Relaxed structures from a DFT study of the As vacancy at the As core of the 30° Shockley partial in GaAs (F-43m)

They can include metastable forms and reference structures, such as a clean host or a free molecule. Learned potentials proposed many of the starting structures, and made any amorphous part.

The defect in the dipole's cell (As287Ga288, charge -1), relaxed in r2SCAN:
575
Lattice="21.4436 -19.6645 0.9696 20.3312 19.6645 -0.8532 0 0 16.0337" pbc="T T T"
As 12.495 9.387 -0.361
Ga 28.73 10.266 -0.275
As 17.18 6.115 -0.187
As 24.153 6.131 -0.151
Ga 26.458 6.956 -0.201
As 19.491 9.39 -0.162
As 26.437 9.412 -0.203
Ga 14.827 10.201 -0.233
Ga 21.81 10.212 -0.152
As 14.86 12.666 -0.204
Ga 17.222 3.661 -0.118
Ga 24.212 3.676 -0.099
Ga 19.503 6.934 -0.15
As 21.826 12.668 -0.114
Ga 17.192 13.481 -0.129
Ga 24.141 13.494 -0.137
As 24.186 15.948 -0.057
Ga 22.015 0.399 0.042
As 17.261 15.938 -0.041
Ga 19.595 16.773 -0.013
As 12.85 -0.472 0.089
Ga 15.115 0.371 0.082
Ga 12.982 -2.907 0.236
Ga 26.863 -2.857 0.234
As 31.647 -3.587 0.394
Ga 10.72 -6.17 0.515
Ga 31.628 -6.071 0.493
As 10.718 -3.747 0.52
As 8.409 -6.959 0.61
Ga 6.17 -2.902 0.754
Ga 34.004 -2.809 0.863
As 6.313 -0.426 0.852
Ga 4.018 0.429 0.997
As 41.231 -0.427 1.108
Ga 38.94 0.411 1.166
As 4.227 2.884 1.206
Ga 6.581 3.681 1.245
As 34.165 -0.365 1.283
As 6.642 6.139 1.37
Ga 34.488 3.753 1.508
As 34.525 6.196 1.538
Ga 8.994 6.911 1.54
As 11.262 2.508 1.642
Ga 11.331 10.243 1.612
As 32.188 3 1.676
As 13.629 6.011 1.712
Ga 29.907 7.013 1.675
As 29.894 9.454 1.699
Ga 13.606 3.498 1.782
Ga 27.676 3.686 1.849
As 27.622 6.145 1.792
Ga 15.964 6.879 1.799
As 15.98 9.355 1.782
As 22.983 9.412 1.845
Ga 18.31 10.187 1.838
Ga 25.297 10.25 1.81
As 25.324 12.716 1.845
Ga 11.086 -0.15 1.859
As 18.419 2.85 1.902
As 25.379 2.859 1.908
Ga 20.733 3.671 1.915
As 20.681 6.127 1.859
Ga 22.996 6.952 1.853
As 18.339 12.651 1.876
Ga 20.663 13.478 1.897
As 23.215 -0.419 2.043
As 30.044 -0.406 1.953
Ga 25.515 0.405 2.005
As 20.721 15.938 1.983
Ga 23.043 16.77 1.966
As 16.254 -0.427 2.111
Ga 18.549 0.4 2.062
As 18.732 -16.79 2.212
Ga 21.045 -15.959 2.178
As 21.044 -3.686 2.184
Ga 16.387 -2.878 2.209
Ga 23.354 -2.87 2.187
As 21.108 -13.504 2.252
Ga 16.498 -12.667 2.313
Ga 23.428 -12.685 2.261
As 16.504 -10.219 2.334
As 23.452 -10.228 2.288
Ga 18.812 -9.404 2.29
Ga 25.778 -9.416 2.33
As 18.791 -6.953 2.27
As 25.771 -6.958 2.303
Ga 14.159 -6.13 2.349
Ga 21.102 -6.138 2.254
As 14.093 -3.687 2.295
As 28.055 -3.68 2.281
Ga 30.376 -2.821 2.319
Ga 28.098 -6.137 2.375
Ga 32.17 0.659 2.377
As 30.453 -10.272 2.479
Ga 11.876 -9.409 2.467
As 11.863 -6.966 2.499
As 32.797 -6.942 2.533
Ga 9.741 -2.477 2.469
Ga 7.309 -6.076 2.629
As 7.434 -3.593 2.688
Ga 35.139 -6.156 2.756
As 35.196 -3.696 2.845
Ga 37.553 -2.893 2.94
Ga 7.211 0.484 2.93
As 2.861 -0.426 2.977
Ga 0.568 0.419 3.033
As 37.792 -0.438 3.151
Ga 35.509 0.368 3.248
As 7.776 2.834 3.273
As 35.615 2.858 3.462
Ga 10.201 3.521 3.573
As 10.158 6.023 3.575
Ga 33.377 7.003 3.561
As 12.492 9.378 3.641
Ga 31.081 3.855 3.69
As 31.048 6.27 3.681
Ga 12.483 6.894 3.683
Ga 28.738 10.248 3.721
As 14.886 2.806 3.825
As 28.839 2.866 3.841
As 17.171 6.102 3.818
Ga 26.463 6.959 3.8
As 19.487 9.383 3.842
As 26.437 9.412 3.802
Ga 14.822 10.201 3.771
As 14.849 12.669 3.804
As 21.911 2.853 3.927
Ga 17.214 3.644 3.879
Ga 24.213 3.674 3.905
As 24.158 6.13 3.853
Ga 19.496 6.926 3.853
Ga 21.807 10.207 3.851
As 21.824 12.664 3.888
Ga 17.181 13.48 3.882
Ga 24.141 13.489 3.86
As 24.194 15.945 3.939
Ga 22.051 0.401 4.036
Ga 28.912 0.384 3.977
As 17.24 15.938 3.977
Ga 19.57 16.772 3.999
As 12.62 -0.465 4.059
As 19.758 -0.421 4.053
As 26.627 -0.42 4.053
Ga 14.955 0.356 4.056
As 22.187 -16.784 4.177
Ga 17.578 -15.964 4.233
Ga 24.515 -15.953 4.187
As 17.577 -3.693 4.207
As 24.534 -3.692 4.215
Ga 19.874 -2.872 4.177
Ga 26.851 -2.866 4.249
As 17.64 -13.506 4.299
As 24.585 -13.498 4.268
Ga 19.95 -12.684 4.264
Ga 26.919 -12.689 4.329
As 19.968 -10.228 4.29
As 26.953 -10.226 4.349
Ga 15.351 -9.406 4.348
Ga 22.284 -9.411 4.288
As 15.331 -6.962 4.333
As 22.269 -6.957 4.267
Ga 17.633 -6.141 4.277
Ga 24.589 -6.145 4.291
Ga 12.945 -2.866 4.331
As 13.048 -10.226 4.437
As 29.303 -6.939 4.405
As 31.663 -3.586 4.398
Ga 29.291 -9.416 4.454
Ga 10.678 -6.103 4.489
Ga 31.633 -6.071 4.498
As 10.639 -3.635 4.494
As 8.396 -6.968 4.613
Ga 6.19 -2.923 4.708
Ga 34.044 -2.846 4.855
Ga 32.255 0.654 4.861
As 6.321 -0.456 4.954
Ga 4.012 0.426 4.992
As 41.165 -0.426 5.13
Ga 38.874 0.412 5.203
As 4.229 2.878 5.218
As 34.378 -0.431 5.277
Ga 6.581 3.674 5.287
As 6.642 6.135 5.367
Ga 34.508 3.758 5.486
As 34.532 6.198 5.544
Ga 8.993 6.902 5.544
As 32.225 2.98 5.639
Ga 11.331 10.24 5.617
As 11.378 2.75 5.701
As 13.67 6.094 5.724
Ga 29.901 7.018 5.711
As 29.89 9.455 5.716
Ga 13.709 3.626 5.798
Ga 27.667 3.689 5.827
As 27.616 6.146 5.799
Ga 16 6.921 5.807
As 15.997 9.383 5.786
Ga 18.324 10.2 5.844
Ga 25.271 10.203 5.819
As 30.242 -0.349 5.947
As 18.421 2.847 5.901
As 25.372 2.858 5.916
Ga 20.733 3.664 5.918
As 20.674 6.118 5.863
Ga 22.987 6.934 5.856
As 22.96 9.387 5.852
As 18.347 12.658 5.88
As 25.264 12.652 5.856
Ga 20.668 13.482 5.9
As 16.274 -0.433 6.027
Ga 18.566 0.397 6.023
Ga 25.481 0.404 6.042
As 20.723 15.939 5.98
Ga 23.042 16.774 5.963
As 23.193 -0.422 6.067
As 18.715 -16.789 6.224
Ga 21.031 -15.956 6.191
As 21.043 -3.688 6.197
Ga 16.418 -2.879 6.207
Ga 23.352 -2.873 6.198
Ga 11.639 0.321 6.188
As 21.101 -13.501 6.262
Ga 16.504 -12.665 6.318
Ga 23.422 -12.678 6.272
As 16.506 -10.218 6.344
As 23.452 -10.222 6.296
Ga 18.814 -9.405 6.3
Ga 25.779 -9.408 6.341
As 18.793 -6.955 6.283
As 25.779 -6.948 6.311
Ga 14.171 -6.168 6.345
Ga 21.102 -6.14 6.265
As 14.14 -3.726 6.284
As 28.078 -3.66 6.285
Ga 30.404 -2.783 6.316
Ga 11.878 -9.429 6.444
As 11.869 -6.991 6.437
Ga 28.109 -6.123 6.38
As 30.454 -10.278 6.48
As 32.793 -6.943 6.542
Ga 7.237 -6.201 6.643
Ga 9.547 -3.009 6.617
As 7.238 -3.764 6.722
Ga 35.133 -6.155 6.774
As 35.179 -3.693 6.879
Ga 37.53 -2.881 6.961
As 2.837 -0.422 6.963
Ga 0.558 0.421 7.014
Ga 7.359 0.448 7.011
As 37.708 -0.419 7.203
As 9.522 -0.617 7.252
Ga 35.412 0.446 7.336
As 7.76 2.864 7.303
As 35.596 2.906 7.484
Ga 10.164 3.593 7.619
As 10.157 6.074 7.596
Ga 33.371 7 7.57
Ga 31.082 3.736 7.677
As 31.067 6.189 7.68
Ga 12.491 6.925 7.699
As 12.497 9.4 7.651
Ga 28.726 10.233 7.735
As 14.944 2.84 7.837
As 28.81 2.889 7.84
As 17.192 6.125 7.827
Ga 26.454 6.941 7.813
As 26.428 9.392 7.812
Ga 14.832 10.209 7.78
As 14.86 12.671 7.81
Ga 28.998 0.443 7.912
As 21.906 2.85 7.937
Ga 17.253 3.672 7.889
Ga 24.211 3.671 7.915
As 24.148 6.123 7.863
Ga 19.512 6.937 7.863
As 19.49 9.391 7.853
Ga 21.806 10.206 7.861
As 21.811 12.661 7.9
Ga 17.192 13.483 7.886
Ga 24.122 13.478 7.875
As 26.697 -0.408 8.032
Ga 15.211 0.397 8.047
As 17.255 15.94 7.974
As 24.147 15.933 7.954
Ga 19.586 16.774 8.005
As 12.966 -0.472 8.108
As 19.722 -0.42 8.062
Ga 22.02 0.397 8.051
As 22.183 -16.783 8.181
Ga 17.576 -15.958 8.249
Ga 24.51 -15.95 8.198
As 17.575 -3.692 8.221
As 24.544 -3.683 8.221
Ga 19.872 -2.87 8.189
Ga 26.863 -2.857 8.25
As 17.637 -13.502 8.311
As 24.584 -13.496 8.273
Ga 19.948 -12.682 8.277
Ga 26.921 -12.696 8.338
As 19.97 -10.227 8.3
Ga 22.286 -9.408 8.298
As 15.323 -6.97 8.348
As 22.275 -6.953 8.276
Ga 17.626 -6.144 8.286
Ga 24.595 -6.138 8.299
Ga 13.001 -2.929 8.291
As 13.03 -10.217 8.448
As 26.954 -10.231 8.355
Ga 15.342 -9.416 8.361
As 29.3 -6.941 8.412
As 31.648 -3.586 8.41
Ga 29.29 -9.418 8.458
Ga 10.74 -6.298 8.492
Ga 31.629 -6.071 8.508
As 10.765 -3.892 8.495
As 8.399 -7 8.621
Ga 6.113 -2.903 8.746
Ga 34.005 -2.808 8.88
As 6.139 -0.429 8.915
Ga 3.905 0.447 9.011
As 41.207 -0.426 9.134
Ga 38.924 0.411 9.186
As 4.22 2.89 9.229
As 34.169 -0.364 9.302
Ga 6.585 3.69 9.3
As 6.638 6.148 9.388
Ga 34.486 3.756 9.528
As 34.522 6.199 9.561
Ga 8.987 6.929 9.565
Ga 11.334 10.252 9.63
As 11.43 2.807 9.685
As 32.187 3.001 9.694
As 13.691 6.125 9.731
Ga 29.905 7.005 9.693
As 29.892 9.444 9.717
As 9.589 -0.62 9.782
Ga 13.747 3.666 9.802
As 27.619 6.14 9.81
Ga 16.018 6.941 9.817
As 16.004 9.399 9.799
Ga 25.275 10.208 9.826
As 18.432 2.854 9.918
As 25.376 2.858 9.926
Ga 20.741 3.67 9.931
Ga 27.674 3.683 9.867
As 20.679 6.123 9.876
Ga 22.991 6.938 9.87
As 22.965 9.391 9.862
Ga 18.329 10.211 9.855
As 18.346 12.668 9.894
As 25.273 12.658 9.859
Ga 20.667 13.486 9.916
As 30.045 -0.406 9.971
Ga 11.783 0.389 10.038
Ga 25.511 0.404 10.024
As 20.717 15.942 10.001
Ga 23.033 16.776 9.986
As 16.297 -0.422 10.104
As 23.21 -0.419 10.062
Ga 18.584 0.403 10.069
As 18.723 -16.789 10.23
Ga 21.034 -15.956 10.199
As 21.049 -3.686 10.203
Ga 16.419 -2.875 10.223
Ga 23.358 -2.869 10.205
As 21.104 -13.501 10.271
Ga 16.498 -12.671 10.332
Ga 23.424 -12.68 10.282
As 23.451 -10.225 10.306
Ga 18.813 -9.407 10.308
Ga 25.777 -9.412 10.347
As 18.794 -6.956 10.29
As 25.771 -6.955 10.32
Ga 21.104 -6.138 10.272
As 14.132 -3.716 10.307
As 28.056 -3.679 10.298
Ga 30.376 -2.82 10.336
As 16.505 -10.224 10.353
Ga 14.166 -6.165 10.361
Ga 28.099 -6.137 10.391
Ga 9.578 -3.007 10.43
Ga 32.172 0.659 10.395
As 30.453 -10.258 10.494
Ga 11.88 -9.434 10.487
As 11.87 -6.997 10.516
As 32.799 -6.935 10.55
Ga 7.246 -6.19 10.642
As 7.266 -3.749 10.696
Ga 35.142 -6.151 10.774
Ga 7.504 0.409 10.793
As 35.198 -3.693 10.863
Ga 37.555 -2.891 10.961
As 2.824 -0.423 11.01
Ga 0.546 0.421 11.062
As 37.794 -0.437 11.179
Ga 35.51 0.368 11.272
As 7.807 2.83 11.28
As 35.614 2.859 11.482
Ga 10.19 3.591 11.624
As 10.166 6.075 11.597
Ga 33.374 7.009 11.589
Ga 31.08 3.856 11.71
As 31.047 6.272 11.703
Ga 12.497 6.928 11.711
As 12.5 9.405 11.662
Ga 28.74 10.242 11.743
As 17.192 6.125 11.838
Ga 26.462 6.957 11.821
As 26.436 9.408 11.82
Ga 14.832 10.219 11.792
As 14.855 12.683 11.824
As 14.931 2.851 11.85
As 21.909 2.854 11.95
As 28.838 2.867 11.86
Ga 17.249 3.669 11.903
Ga 24.212 3.673 11.926
As 24.157 6.128 11.873
Ga 19.511 6.939 11.873
As 19.495 9.394 11.862
Ga 21.812 10.213 11.871
As 21.827 12.67 11.907
Ga 17.189 13.488 11.903
Ga 24.142 13.493 11.883
Ga 28.911 0.385 11.995
As 17.248 15.945 11.999
As 24.197 15.95 11.953
Ga 19.58 16.775 12.024
As 12.796 -0.443 12.118
As 19.751 -0.418 12.083
As 26.625 -0.42 12.071
Ga 15.089 0.403 12.074
Ga 22.047 0.402 12.059
As 22.18 -16.781 12.193
Ga 24.509 -15.949 12.206
As 17.585 -3.692 12.228
As 24.534 -3.691 12.235
Ga 19.881 -2.869 12.196
Ga 17.576 -15.964 12.254
As 17.639 -13.506 12.32
As 24.584 -13.494 12.286
Ga 19.949 -12.684 12.285
Ga 26.917 -12.679 12.349
As 19.968 -10.228 12.31
Ga 22.284 -9.41 12.307
As 22.27 -6.956 12.287
Ga 17.633 -6.142 12.294
Ga 24.59 -6.144 12.31
Ga 12.95 -2.893 12.29
Ga 26.851 -2.865 12.267
As 26.953 -10.219 12.365
Ga 15.35 -9.412 12.368
As 15.332 -6.97 12.354
As 29.304 -6.935 12.423
As 31.664 -3.584 12.416
As 13.042 -10.218 12.473
Ga 29.291 -9.41 12.474
Ga 10.688 -6.123 12.508
Ga 31.635 -6.069 12.517
As 10.65 -3.66 12.515
As 8.397 -6.977 12.63
Ga 6.185 -2.889 12.751
As 6.403 -0.428 12.849
Ga 34.045 -2.846 12.874
Ga 32.255 0.654 12.88
Ga 4.098 0.419 12.96
As 41.177 -0.425 13.17
Ga 38.883 0.411 13.235
As 4.247 2.877 13.217
As 34.377 -0.431 13.299
Ga 6.595 3.68 13.271
As 6.647 6.141 13.376
Ga 34.508 3.759 13.506
As 34.532 6.2 13.566
Ga 8.994 6.916 13.571
Ga 11.333 10.246 13.642
As 11.395 2.796 13.702
As 32.225 2.98 13.658
As 13.682 6.113 13.744
Ga 29.902 7.026 13.734
As 29.89 9.465 13.743
Ga 13.714 3.648 13.816
Ga 27.667 3.693 13.847
As 27.617 6.151 13.82
Ga 16.008 6.934 13.825
As 16.004 9.395 13.806
Ga 25.279 10.219 13.837
As 18.42 2.851 13.933
As 25.372 2.86 13.936
Ga 20.733 3.668 13.944
As 20.677 6.123 13.886
Ga 22.99 6.941 13.877
As 22.968 9.395 13.872
Ga 18.33 10.209 13.863
As 18.356 12.666 13.9
As 25.282 12.67 13.874
Ga 20.679 13.49 13.922
As 30.241 -0.349 13.964
As 20.745 15.947 14.003
Ga 23.071 16.783 13.984
As 16.263 -0.425 14.094
As 23.189 -0.421 14.089
Ga 11.611 0.359 14.104
Ga 18.559 0.4 14.063
Ga 25.479 0.405 14.062
As 18.718 -16.789 14.243
Ga 21.033 -15.958 14.21
As 21.041 -3.686 14.219
Ga 16.41 -2.874 14.216
Ga 23.35 -2.872 14.218
As 21.104 -13.502 14.282
Ga 16.504 -12.663 14.339
Ga 23.424 -12.678 14.291
As 23.454 -10.222 14.315
Ga 18.813 -9.403 14.319
As 18.791 -6.953 14.303
As 25.78 -6.948 14.33
Ga 21.1 -6.138 14.284
As 14.131 -3.721 14.275
As 28.079 -3.659 14.303
Ga 30.404 -2.783 14.335
As 16.505 -10.216 14.367
Ga 25.781 -9.407 14.36
Ga 14.164 -6.16 14.356
Ga 28.109 -6.122 14.399
As 30.455 -10.268 14.503
Ga 11.87 -9.393 14.48
As 11.852 -6.945 14.493
As 32.795 -6.939 14.563
Ga 9.566 -2.857 14.614
Ga 7.255 -6.162 14.658
As 7.279 -3.723 14.735
Ga 35.135 -6.153 14.796
As 35.182 -3.692 14.899
Ga 7.522 0.434 14.899
Ga 37.534 -2.881 14.981
As 2.928 -0.416 14.967
Ga 0.623 0.415 15.037
As 9.669 -0.516 15.208
As 37.71 -0.42 15.227
As 7.755 2.864 15.285
Ga 35.414 0.445 15.356
As 35.599 2.904 15.5
As 10.156 6.047 15.609
Ga 33.369 7.009 15.588
Ga 10.142 3.55 15.652
Ga 31.083 3.738 15.694
As 31.068 6.192 15.698
Ga 12.479 6.905 15.724
Ga 28.998 0.445 15.929
As 14.909 2.816 15.858
As 28.811 2.891 15.857
As 26.699 -0.408 16.048
As 21.907 2.853 15.959
As 19.714 -0.417 16.095
As 22.198 -16.786 16.194
Ga 24.525 -15.959 16.198
As 17.558 -3.686 16.24
As 24.543 -3.684 16.24
Ga 19.859 -2.868 16.208
Ga 17.579 -15.959 16.267
As 17.639 -13.502 16.329
As 24.592 -13.503 16.288
Ga 19.95 -12.682 16.294
Ga 26.928 -12.7 16.349
As 19.971 -10.226 16.318
Ga 22.287 -9.408 16.315
As 22.275 -6.954 16.293
Ga 17.618 -6.136 16.303
Ga 24.595 -6.139 16.316
As 26.956 -10.234 16.373
Ga 15.339 -9.402 16.379
As 15.313 -6.954 16.368
As 29.299 -6.941 16.432
As 13.027 -10.206 16.469
Ga 29.29 -9.417 16.48
